Relaxed surfaces of Ba2H2O5 (Fmm2)

Miller indices refer to the conventional cell with roughly a = 17.4 Å, b = 5.4 Å, c = 5.4 Å. A slab's termination, or an adsorbate's site, needn't be the most stable one. Unless it was free, the lattice is the bulk crystal's, which may come from another functional.

A (100) slab (8 Ba, 8 H and 20 O atoms), relaxed in r2SCAN:
36
Lattice="3.8092 0 0 0.1702 7.6165 0 0 0 33.9854" pbc="T T F"
H 2.281 7.488 7.529
O 2.902 6.987 8.064
H 2.332 6.423 8.641
O 1.639 1.98 10.02
O 1.556 5.615 9.964
Ba 3.552 0.109 10.726
Ba 3.534 3.841 10.77
O 1.784 5.83 11.422
O 1.61 1.957 11.509
O 3.431 0 13.393
O 3.519 3.818 13.402
Ba 1.681 5.749 14.143
Ba 1.603 1.934 14.166
O 3.566 0.124 14.866
O 3.649 3.952 14.873
H 2.92 3.226 16.233
H 2.991 7.028 16.234
O 2.482 2.782 16.993
O 2.538 6.601 16.993
H 2.92 3.226 17.752
H 2.991 7.028 17.752
O 3.566 0.124 19.12
O 3.649 3.952 19.112
Ba 1.603 1.934 19.819
Ba 1.681 5.749 19.843
O 3.431 0 20.592
O 3.519 3.818 20.583
O 1.61 1.957 22.476
O 1.784 5.83 22.564
Ba 3.534 3.841 23.216
Ba 3.552 0.109 23.259
O 1.639 1.98 23.965
O 1.556 5.615 24.021
H 2.332 6.423 25.344
O 2.902 6.987 25.921
H 2.281 7.488 26.456

A (100) slab (4 Ba, 4 H and 10 O atoms), relaxed in r2SCAN with the first 6 atoms held:
18
Lattice="3.8092 0 0 -0.0851 3.8082 0 0 0 32.6189" pbc="T T F"
O 0.033 3.692 14.155
Ba 1.939 1.829 14.923
O 3.788 0.02 15.626
H 0.624 3.115 16.993
O 1.069 2.68 17.753
H 0.624 3.115 18.513
H 2.901 0.888 7.89
O 3.144 0.651 8.786
H 2.576 1.206 9.366
O 1.838 1.927 10.769
Ba 0 3.725 11.496
O 1.98 1.789 12.243
O 3.785 0.024 19.878
Ba 1.94 1.828 20.59
O 0.031 3.695 21.348
O 1.928 1.84 23.258
Ba -0.026 3.75 23.987
O 1.927 1.84 24.749
